Relaxed structures: F-43m BeSe(110) on R-3m Sb2Te3(0001)

4 cells of BeSe(110) on 5 of Sb2Te3(0001), with [1-10] along [10-10]; the film is strained by +3.8% and +1.7% in the plane and −1.1% along its normal. The learned potential PET-MAD placed the film on the substrate, for up to three pairs of terminations. DFT then relaxed up to 6 Å on each side of the interface, with the rest of the substrate held and the rest of the film rigid, and the same atoms of each slab alone.

The interface (40 Be, 30 Sb, 40 Se and 45 Te atoms), relaxed in r2SCAN+rVV10:
155
Lattice="0 7.4168 0 -10.7052 -3.7084 0 0 0 61.44" pbc="T T F"
Te -8.559 0 6.93
Te -4.277 0 6.93
Te -10.701 3.709 6.93
Te -6.418 3.709 6.93
Te -2.136 3.709 6.93
Sb -8.56 -2.469 8.621
Sb -10.701 1.239 8.621
Sb -6.419 1.239 8.621
Sb -2.137 1.239 8.621
Sb -4.278 4.948 8.621
Te -10.703 -1.234 10.594
Te -6.421 -1.234 10.594
Te -8.562 2.474 10.594
Te -4.28 2.474 10.594
Te -2.139 6.183 10.594
Sb -8.564 0 12.561
Sb -4.282 0 12.561
Sb 0 0 12.561
Sb -6.423 3.708 12.561
Sb -2.141 3.708 12.561
Te -8.564 -2.472 14.262
Te -6.423 1.236 14.262
Te -2.141 1.236 14.262
Te -4.282 4.944 14.262
Te 0 4.944 14.262
Te -6.423 -1.236 17.291
Te -8.564 2.472 17.291
Te -4.282 2.472 17.291
Te 0 2.472 17.291
Te -2.141 6.181 17.291
Sb -8.564 0 18.992
Sb -4.282 0 18.992
Sb 0 0 18.992
Sb -6.423 3.708 18.992
Sb -2.141 3.708 18.992
Te -8.564 -2.472 20.966
Te -6.423 1.236 20.966
Te -2.141 1.236 20.966
Te -4.282 4.944 20.966
Te 0 4.944 20.966
Sb -6.423 -1.236 22.94
Sb -8.564 2.472 22.94
Sb -4.282 2.472 22.94
Sb 0 2.472 22.94
Sb -2.141 6.181 22.94
Te -8.564 0 24.641
Te -4.282 0 24.641
Te 0 0 24.641
Te -6.423 3.708 24.641
Te -2.141 3.708 24.641
Te -8.564 -2.472 27.67
Te -6.423 1.236 27.67
Te -2.141 1.236 27.67
Te -4.282 4.944 27.67
Te 0 4.944 27.67
Sb -6.423 -1.236 29.371
Sb -8.564 2.472 29.371
Sb -4.282 2.472 29.371
Sb 0 2.472 29.371
Sb -2.141 6.181 29.371
Te -8.555 -0.011 31.337
Te -2.139 3.698 31.322
Te -4.278 -0.001 31.369
Te -6.434 3.701 31.352
Te -0.002 7.415 31.378
Sb -10.701 1.216 33.306
Sb -6.418 1.228 33.347
Sb -4.287 4.917 33.306
Sb -8.575 -2.5 33.354
Sb -2.143 1.224 33.36
Te -6.372 -1.256 35.007
Te -8.607 2.453 35.016
Te -2.134 6.16 34.963
Te -10.691 -1.255 35.064
Te -4.309 2.457 35.062
Se -7.463 0.585 38.209
Se -2.111 0.589 38.211
Se -7.462 4.29 38.209
Se -2.11 4.287 38.206
Be -6.425 -1.27 38.683
Be -6.428 2.437 38.694
Be -1.062 2.438 38.675
Be -1.087 6.147 38.703
Be -8.761 0.584 40.018
Be -3.408 0.586 40.019
Be -8.761 4.29 40.017
Be -3.407 4.289 40.017
Se -10.077 -1.271 40.052
Se -4.726 -1.271 40.05
Se -10.083 2.437 40.053
Se -4.728 2.437 40.056
Be -6.093 -1.272 41.871
Se -7.427 0.582 41.863
Se -2.074 0.582 41.864
Be -6.094 2.437 41.874
Be -0.739 2.437 41.871
Se -7.427 4.29 41.862
Se -2.074 4.29 41.862
Be -0.742 6.145 41.874
Se -10.093 -1.271 43.66
Se -4.74 -1.271 43.66
Be -8.767 0.582 43.66
Be -3.415 0.582 43.66
Se -10.093 2.437 43.66
Se -4.74 2.437 43.66
Be -8.767 4.29 43.66
Be -3.415 4.29 43.66
Be -6.091 -1.273 45.462
Se -7.417 0.583 45.462
Se -2.064 0.583 45.462
Be -6.091 2.436 45.462
Be -0.738 2.436 45.462
Se -7.417 4.291 45.462
Se -2.064 4.291 45.462
Be -0.738 6.144 45.462
Se -10.093 -1.271 47.264
Se -4.74 -1.271 47.264
Be -8.767 0.582 47.264
Be -3.415 0.582 47.264
Se -10.093 2.437 47.264
Se -4.74 2.437 47.264
Be -8.767 4.29 47.264
Be -3.415 4.29 47.264
Be -6.091 -1.273 49.066
Se -7.417 0.583 49.066
Se -2.064 0.583 49.066
Be -6.091 2.436 49.066
Be -0.738 2.436 49.066
Se -7.417 4.291 49.066
Se -2.064 4.291 49.066
Be -0.738 6.144 49.066
Be -8.772 0.581 50.844
Be -3.419 0.581 50.844
Be -8.772 4.29 50.844
Be -3.419 4.29 50.844
Se -10.102 -1.273 50.861
Se -4.75 -1.273 50.861
Se -10.102 2.436 50.861
Se -4.75 2.436 50.861
Be -6.089 -1.274 52.702
Se -7.41 0.581 52.662
Se -2.058 0.581 52.662
Be -6.089 2.435 52.702
Be -0.736 2.435 52.702
Se -7.41 4.289 52.662
Se -2.058 4.289 52.662
Be -0.736 6.143 52.702
Be -9.144 -3.13 53.992
Be -9.144 0.578 53.992
Be -3.791 0.578 53.992
Be -3.791 4.287 53.992
Se -10.151 -1.276 54.52
Se -4.798 -1.276 54.52
Se -10.151 2.433 54.52
Se -4.798 2.433 54.52

The strained slab of F-43m BeSe(110) alone (40 Be and 40 Se atoms), relaxed in r2SCAN+rVV10:
80
Lattice="0 7.4168 0 -10.7052 -3.7084 0 0 0 30.24" pbc="T T F"
Se -7.463 0.581 6.954
Se -2.111 0.58 6.954
Se -7.463 4.289 6.954
Se -2.111 4.289 6.954
Be -6.449 -1.274 7.478
Be -6.449 2.435 7.478
Be -1.097 2.434 7.478
Be -1.096 6.143 7.478
Se -10.083 -1.274 8.815
Se -4.731 -1.273 8.816
Be -8.762 0.581 8.767
Be -3.409 0.581 8.767
Se -10.083 2.435 8.815
Se -4.73 2.435 8.816
Be -8.762 4.289 8.767
Be -3.409 4.29 8.767
Be -6.093 -1.273 10.636
Se -7.428 0.581 10.618
Se -2.075 0.581 10.618
Be -6.093 2.435 10.636
Be -0.74 2.435 10.636
Se -7.428 4.289 10.618
Se -2.075 4.29 10.618
Be -0.74 6.144 10.636
Se -10.091 -1.272 12.418
Se -4.739 -1.272 12.418
Be -8.766 0.581 12.418
Be -3.413 0.581 12.418
Se -10.091 2.436 12.418
Se -4.739 2.436 12.418
Be -8.766 4.289 12.418
Be -3.413 4.289 12.418
Be -6.089 -1.273 14.22
Se -7.415 0.582 14.22
Se -2.062 0.582 14.22
Be -6.089 2.435 14.22
Be -0.737 2.435 14.22
Se -7.415 4.291 14.22
Se -2.062 4.291 14.22
Be -0.737 6.144 14.22
Se -10.091 -1.272 16.022
Se -4.739 -1.272 16.022
Be -8.766 0.581 16.022
Be -3.413 0.581 16.022
Se -10.091 2.436 16.022
Se -4.739 2.436 16.022
Be -8.766 4.289 16.022
Be -3.413 4.289 16.022
Be -6.089 -1.273 17.824
Se -7.415 0.582 17.824
Se -2.062 0.582 17.824
Be -6.089 2.435 17.824
Be -0.737 2.435 17.824
Se -7.415 4.291 17.824
Se -2.062 4.291 17.824
Be -0.737 6.144 17.824
Se -10.101 -1.273 19.619
Se -4.748 -1.273 19.619
Be -8.77 0.581 19.603
Be -3.418 0.581 19.603
Se -10.101 2.435 19.619
Se -4.748 2.435 19.619
Be -8.77 4.289 19.603
Be -3.418 4.289 19.603
Se -7.409 0.58 21.42
Se -2.056 0.58 21.42
Se -7.409 4.288 21.42
Se -2.056 4.288 21.42
Be -6.087 -1.275 21.461
Be -6.087 2.434 21.461
Be -0.735 2.434 21.461
Be -0.735 6.142 21.461
Be -9.142 -3.131 22.75
Be -9.142 0.577 22.75
Be -3.789 0.577 22.75
Be -3.789 4.286 22.75
Se -10.149 -1.277 23.278
Se -4.797 -1.277 23.278
Se -10.149 2.432 23.278
Se -4.797 2.432 23.278
